Relaxed point defects in Y2Ca4Ni16Si7 (I4/mmm)

Each is one defect in a periodic cell, named by the atoms that it adds and removes. Nearby atoms may have rearranged, and its site needn't be the most stable one. Unless it was free, the lattice is the bulk crystal's, which may come from another functional.

One interstitial H atom (Ca8HNi32Si14Y4, net moment 1 μB), relaxed in r2SCAN with the lattice free:
59
Lattice="-8.2524 0 0 0 -8.2524 0 0 0 11.687" pbc="T T T"
Ni -4.123 -6.129 1.413
Ni -6.128 -4.124 1.413
Ni -2.118 -4.124 1.413
Ni -4.123 -2.118 1.413
Ni -5.401 -8.25 2.016
Ni -2.845 -8.25 2.016
Ni -8.249 -5.402 2.016
Ni -8.249 -2.845 2.016
Y -8.249 -8.25 2.535
Si -6.181 -6.182 2.917
Si -2.065 -6.182 2.917
Si -6.181 -2.066 2.917
Si -2.065 -2.066 2.917
Y -4.123 -4.124 3.358
Ni -4.123 -6.981 3.8
Ni -6.98 -4.124 3.8
Ni -1.266 -4.124 3.8
Ni -4.123 -1.267 3.8
Ni -6.232 -8.25 4.426
Ni -2.014 -8.25 4.426
Ni -8.249 -6.233 4.426
Ni -8.249 -2.015 4.426
Si -8.249 -8.25 5.832
Si -4.123 -8.25 5.832
Ca -5.83 -5.831 5.832
Ca -2.416 -5.831 5.832
Si -8.249 -4.124 5.832
H -4.123 -4.124 5.832
Ca -5.83 -2.417 5.832
Ca -2.416 -2.417 5.832
Ni -6.232 -8.25 7.238
Ni -2.014 -8.25 7.238
Ni -8.249 -6.233 7.238
Ni -8.249 -2.015 7.238
Ni -4.123 -6.981 7.864
Ni -6.98 -4.124 7.864
Ni -1.266 -4.124 7.864
Ni -4.123 -1.267 7.864
Y -4.123 -4.124 8.306
Si -6.181 -6.182 8.747
Si -2.065 -6.182 8.747
Si -6.181 -2.066 8.747
Si -2.065 -2.066 8.747
Y -8.249 -8.25 9.129
Ni -5.401 -8.25 9.648
Ni -2.845 -8.25 9.648
Ni -8.249 -5.402 9.648
Ni -8.249 -2.845 9.648
Ni -4.123 -6.129 10.251
Ni -6.128 -4.124 10.251
Ni -2.118 -4.124 10.251
Ni -4.123 -2.118 10.251
Si -4.123 -8.25 11.676
Ca -6.516 -6.517 11.676
Ca -1.73 -6.517 11.676
Si -8.249 -4.124 11.676
Si -4.123 -4.124 11.676
Ca -6.516 -1.731 11.676
Ca -1.73 -1.731 11.676
